Relaxed structures from a DFT study of SiCl2CH3 adsorbed on Cu(111)

They can include metastable forms and reference structures, such as a clean host or a free molecule. Learned potentials proposed many of the starting structures, and made any amorphous part.

A slab (CCl2Cu64H3Si), relaxed in rev-vdW-DF2 with the first 32 atoms held:
71
Lattice="10.2041 0 0 -5.102 8.837 0 0 0 25" pbc="T T F"
Cu 1.276 0.736 6
Cu 3.826 0.736 6
Cu 6.378 0.736 6
Cu 8.929 0.736 6
Cu 0 2.946 6
Cu 2.551 2.946 6
Cu 5.102 2.946 6
Cu 7.653 2.946 6
Cu -1.276 5.155 6
Cu 1.275 5.155 6
Cu 3.826 5.155 6
Cu 6.378 5.155 6
Cu -2.551 7.364 6
Cu 0 7.364 6
Cu 2.551 7.364 6
Cu 5.102 7.364 6
Cu 0 0 8.083
Cu 2.551 0 8.083
Cu 5.102 0 8.083
Cu 7.653 0 8.083
Cu -1.276 2.209 8.083
Cu 1.275 2.209 8.083
Cu 3.826 2.209 8.083
Cu 6.378 2.209 8.083
Cu -2.551 4.418 8.083
Cu 0 4.418 8.083
Cu 2.551 4.418 8.083
Cu 5.102 4.418 8.083
Cu -3.827 6.628 8.083
Cu -1.276 6.628 8.083
Cu 1.276 6.628 8.083
Cu 3.826 6.628 8.083
Cu 5.07 1.491 10.149
Cu 7.626 1.494 10.149
Cu -1.296 3.696 10.144
Cu 6.345 3.703 10.144
Cu -2.584 5.907 10.146
Cu 5.068 5.911 10.144
Cu -3.863 8.122 10.145
Cu -1.313 8.116 10.14
Cu 1.245 8.12 10.147
Cu 3.794 8.117 10.141
Cu -0.036 1.502 10.15
Cu 2.511 1.5 10.162
Cu 1.252 3.706 10.158
Cu 3.782 3.695 10.168
Cu -0.027 5.899 10.16
Cu 2.507 5.905 10.167
Cu 1.222 0.738 12.198
Cu 3.795 0.745 12.194
Cu 6.342 0.759 12.214
Cu 8.883 0.755 12.205
Cu -0.039 2.97 12.226
Cu 5.077 2.966 12.198
Cu 7.611 2.966 12.204
Cu -1.341 5.18 12.201
Cu 3.799 5.187 12.199
Cu 6.334 5.177 12.211
Cu -2.597 7.385 12.203
Cu -0.046 7.401 12.192
Cu 2.514 7.399 12.202
Cu 5.057 7.386 12.212
Cu 2.526 2.96 12.266
Cu 1.231 5.192 12.264
Si 0.619 3.409 14.374
Cl 2.512 2.577 14.969
Cl 0.887 5.459 14.965
H -0.681 1.651 15.523
H -1.557 3.209 15.522
C -0.572 2.738 15.658
H -0.201 2.947 16.672

A slab (CCl2Cu64H3Si), relaxed in rev-vdW-DF2 with the first 32 atoms held:
71
Lattice="10.2041 0 0 -5.102 8.837 0 0 0 25" pbc="T T F"
Cu 1.276 0.736 6
Cu 3.826 0.736 6
Cu 6.378 0.736 6
Cu 8.929 0.736 6
Cu 0 2.946 6
Cu 2.551 2.946 6
Cu 5.102 2.946 6
Cu 7.653 2.946 6
Cu -1.276 5.155 6
Cu 1.275 5.155 6
Cu 3.826 5.155 6
Cu 6.378 5.155 6
Cu -2.551 7.364 6
Cu 0 7.364 6
Cu 2.551 7.364 6
Cu 5.102 7.364 6
Cu 0 0 8.083
Cu 2.551 0 8.083
Cu 5.102 0 8.083
Cu 7.653 0 8.083
Cu -1.276 2.209 8.083
Cu 1.275 2.209 8.083
Cu 3.826 2.209 8.083
Cu 6.378 2.209 8.083
Cu -2.551 4.418 8.083
Cu 0 4.418 8.083
Cu 2.551 4.418 8.083
Cu 5.102 4.418 8.083
Cu -3.827 6.628 8.083
Cu -1.276 6.628 8.083
Cu 1.276 6.628 8.083
Cu 3.826 6.628 8.083
Cu -0.035 1.488 10.144
Cu 2.518 1.492 10.15
Cu 5.073 1.489 10.141
Cu 7.621 1.489 10.143
Cu -1.308 3.7 10.144
Cu 1.243 3.701 10.149
Cu 3.794 3.701 10.15
Cu -0.032 5.91 10.144
Cu 2.521 5.914 10.144
Cu 5.072 5.905 10.149
Cu -3.853 8.12 10.149
Cu 1.245 8.12 10.143
Cu 6.343 3.716 10.167
Cu -2.596 5.917 10.182
Cu -1.322 8.114 10.167
Cu 3.812 8.109 10.151
Cu 1.225 0.785 12.194
Cu 3.792 0.776 12.195
Cu 6.341 0.757 12.205
Cu 8.888 0.761 12.206
Cu -0.04 2.97 12.214
Cu 2.504 2.973 12.216
Cu 5.051 2.956 12.195
Cu 7.622 2.958 12.195
Cu -1.3 5.169 12.194
Cu 1.234 5.177 12.214
Cu 3.759 5.174 12.194
Cu -0.026 7.385 12.195
Cu 2.509 7.387 12.206
Cu 5.068 7.384 12.229
Cu 6.329 5.163 12.271
Cu -2.582 7.402 12.271
Si 5.771 6.979 14.374
Cl 6.006 4.927 14.971
Cl -2.535 7.793 14.971
H 3.596 7.209 15.517
H 4.495 8.754 15.517
C 4.587 7.667 15.656
H 4.953 7.454 16.671

A slab (CCl2Cu64H3Si), relaxed in rev-vdW-DF2 with the first 32 atoms held:
71
Lattice="10.2041 0 0 -5.102 8.837 0 0 0 25" pbc="T T F"
Cu 1.276 0.736 6
Cu 3.826 0.736 6
Cu 6.378 0.736 6
Cu 8.929 0.736 6
Cu 0 2.946 6
Cu 2.551 2.946 6
Cu 5.102 2.946 6
Cu 7.653 2.946 6
Cu -1.276 5.155 6
Cu 1.275 5.155 6
Cu 3.826 5.155 6
Cu 6.378 5.155 6
Cu -2.551 7.364 6
Cu 0 7.364 6
Cu 2.551 7.364 6
Cu 5.102 7.364 6
Cu 0 0 8.083
Cu 2.551 0 8.083
Cu 5.102 0 8.083
Cu 7.653 0 8.083
Cu -1.276 2.209 8.083
Cu 1.275 2.209 8.083
Cu 3.826 2.209 8.083
Cu 6.378 2.209 8.083
Cu -2.551 4.418 8.083
Cu 0 4.418 8.083
Cu 2.551 4.418 8.083
Cu 5.102 4.418 8.083
Cu -3.827 6.628 8.083
Cu -1.276 6.628 8.083
Cu 1.276 6.628 8.083
Cu 3.826 6.628 8.083
Cu -0.032 1.492 10.144
Cu 2.521 1.495 10.144
Cu 5.072 1.486 10.149
Cu 1.245 3.702 10.143
Cu 6.351 3.701 10.149
Cu -2.584 5.91 10.15
Cu -0.029 5.908 10.141
Cu 2.519 5.908 10.143
Cu 5.068 5.906 10.144
Cu -3.859 8.12 10.149
Cu -1.308 8.119 10.15
Cu 3.794 8.119 10.144
Cu 7.608 1.499 10.183
Cu -1.322 3.695 10.167
Cu 3.812 3.691 10.151
Cu 1.241 8.134 10.167
Cu 1.234 0.759 12.214
Cu 3.759 0.755 12.194
Cu 8.904 0.75 12.195
Cu -0.026 2.966 12.195
Cu 2.509 2.968 12.206
Cu 5.066 2.966 12.228
Cu -1.31 5.194 12.195
Cu 1.239 5.176 12.205
Cu 3.785 5.18 12.206
Cu 6.327 5.204 12.194
Cu -2.598 7.391 12.216
Cu -0.051 7.374 12.195
Cu 2.52 7.376 12.195
Cu 5.062 7.389 12.214
Cu 6.33 0.743 12.27
Cu 7.623 2.983 12.271
Si 5.751 2.572 14.378
Cl 5.983 0.518 14.967
Cl 7.654 3.38 14.969
H 3.581 2.804 15.529
H 4.481 4.348 15.526
C 4.573 3.261 15.664
H 4.943 3.047 16.677

A slab (CCl2Cu64H3Si), relaxed in rev-vdW-DF2 with the first 32 atoms held:
71
Lattice="10.2041 0 0 -5.102 8.837 0 0 0 25" pbc="T T F"
Cu 1.276 0.736 6
Cu 3.826 0.736 6
Cu 6.378 0.736 6
Cu 8.929 0.736 6
Cu 0 2.946 6
Cu 2.551 2.946 6
Cu 5.102 2.946 6
Cu 7.653 2.946 6
Cu -1.276 5.155 6
Cu 1.275 5.155 6
Cu 3.826 5.155 6
Cu 6.378 5.155 6
Cu -2.551 7.364 6
Cu 0 7.364 6
Cu 2.551 7.364 6
Cu 5.102 7.364 6
Cu 0 0 8.083
Cu 2.551 0 8.083
Cu 5.102 0 8.083
Cu 7.653 0 8.083
Cu -1.276 2.209 8.083
Cu 1.275 2.209 8.083
Cu 3.826 2.209 8.083
Cu 6.378 2.209 8.083
Cu -2.551 4.418 8.083
Cu 0 4.418 8.083
Cu 2.551 4.418 8.083
Cu 5.102 4.418 8.083
Cu -3.827 6.628 8.083
Cu -1.276 6.628 8.083
Cu 1.276 6.628 8.083
Cu 3.826 6.628 8.083
Cu -0.033 1.492 10.149
Cu 7.621 1.491 10.144
Cu -1.308 3.701 10.144
Cu 1.245 3.704 10.144
Cu 3.796 3.696 10.149
Cu -0.031 5.911 10.143
Cu 5.075 5.911 10.149
Cu -3.859 8.12 10.15
Cu -1.305 8.117 10.141
Cu 1.243 8.117 10.143
Cu 3.792 8.115 10.144
Cu 2.518 1.492 10.15
Cu 5.067 1.506 10.167
Cu 6.332 3.708 10.183
Cu -2.598 5.905 10.167
Cu 2.536 5.9 10.15
Cu 3.775 0.746 12.195
Cu 6.347 0.749 12.195
Cu 1.228 0.763 12.216
Cu 8.888 0.761 12.214
Cu -0.042 2.968 12.214
Cu 2.483 2.965 12.194
Cu 7.628 2.96 12.195
Cu -1.302 5.175 12.195
Cu 1.233 5.178 12.206
Cu 3.79 5.175 12.227
Cu -2.586 7.403 12.195
Cu -0.037 7.385 12.205
Cu 2.51 7.389 12.206
Cu 5.051 7.413 12.194
Cu 5.054 2.953 12.27
Cu 6.347 5.193 12.271
Si 4.466 4.777 14.379
Cl 4.707 2.725 14.973
Cl 6.365 5.593 14.97
H 2.292 5.005 15.523
H 3.188 6.551 15.522
C 3.283 5.463 15.661
H 3.649 5.252 16.677

A slab (CCl2Cu64H3Si), relaxed in rev-vdW-DF2 with the first 32 atoms held:
71
Lattice="10.2041 0 0 -5.102 8.837 0 0 0 25" pbc="T T F"
Cu 1.276 0.736 6
Cu 3.826 0.736 6
Cu 6.378 0.736 6
Cu 8.929 0.736 6
Cu 0 2.946 6
Cu 2.551 2.946 6
Cu 5.102 2.946 6
Cu 7.653 2.946 6
Cu -1.276 5.155 6
Cu 1.275 5.155 6
Cu 3.826 5.155 6
Cu 6.378 5.155 6
Cu -2.551 7.364 6
Cu 0 7.364 6
Cu 2.551 7.364 6
Cu 5.102 7.364 6
Cu 0 0 8.083
Cu 2.551 0 8.083
Cu 5.102 0 8.083
Cu 7.653 0 8.083
Cu -1.276 2.209 8.083
Cu 1.275 2.209 8.083
Cu 3.826 2.209 8.083
Cu 6.378 2.209 8.083
Cu -2.551 4.418 8.083
Cu 0 4.418 8.083
Cu 2.551 4.418 8.083
Cu 5.102 4.418 8.083
Cu -3.827 6.628 8.083
Cu -1.276 6.628 8.083
Cu 1.276 6.628 8.083
Cu 3.826 6.628 8.083
Cu -0.029 1.49 10.141
Cu 2.519 1.49 10.143
Cu 5.068 1.488 10.144
Cu 7.62 1.492 10.15
Cu -1.308 3.701 10.15
Cu 3.794 3.7 10.144
Cu 6.345 3.701 10.149
Cu -2.581 5.914 10.144
Cu -0.03 5.906 10.149
Cu 5.07 5.91 10.144
Cu -3.857 8.121 10.143
Cu 1.249 8.12 10.149
Cu 1.241 3.716 10.167
Cu 2.506 5.918 10.183
Cu -1.29 8.11 10.151
Cu 3.78 8.114 10.167
Cu 1.239 0.758 12.205
Cu 3.785 0.763 12.206
Cu 6.327 0.786 12.194
Cu 8.895 0.776 12.195
Cu -0.051 2.956 12.195
Cu 2.52 2.959 12.196
Cu 5.062 2.971 12.214
Cu 7.606 2.973 12.216
Cu -1.343 5.175 12.194
Cu 3.801 5.169 12.195
Cu 6.336 5.178 12.214
Cu -2.592 7.388 12.207
Cu -0.035 7.387 12.228
Cu 5.077 7.385 12.194
Cu 1.227 5.162 12.269
Cu 2.521 7.402 12.272
Si 0.657 7.016 14.379
Cl 0.846 4.962 14.981
Cl 2.582 7.784 14.96
H -1.503 7.319 15.534
H -0.555 8.835 15.52
C -0.497 7.746 15.664
H -0.132 7.527 16.678
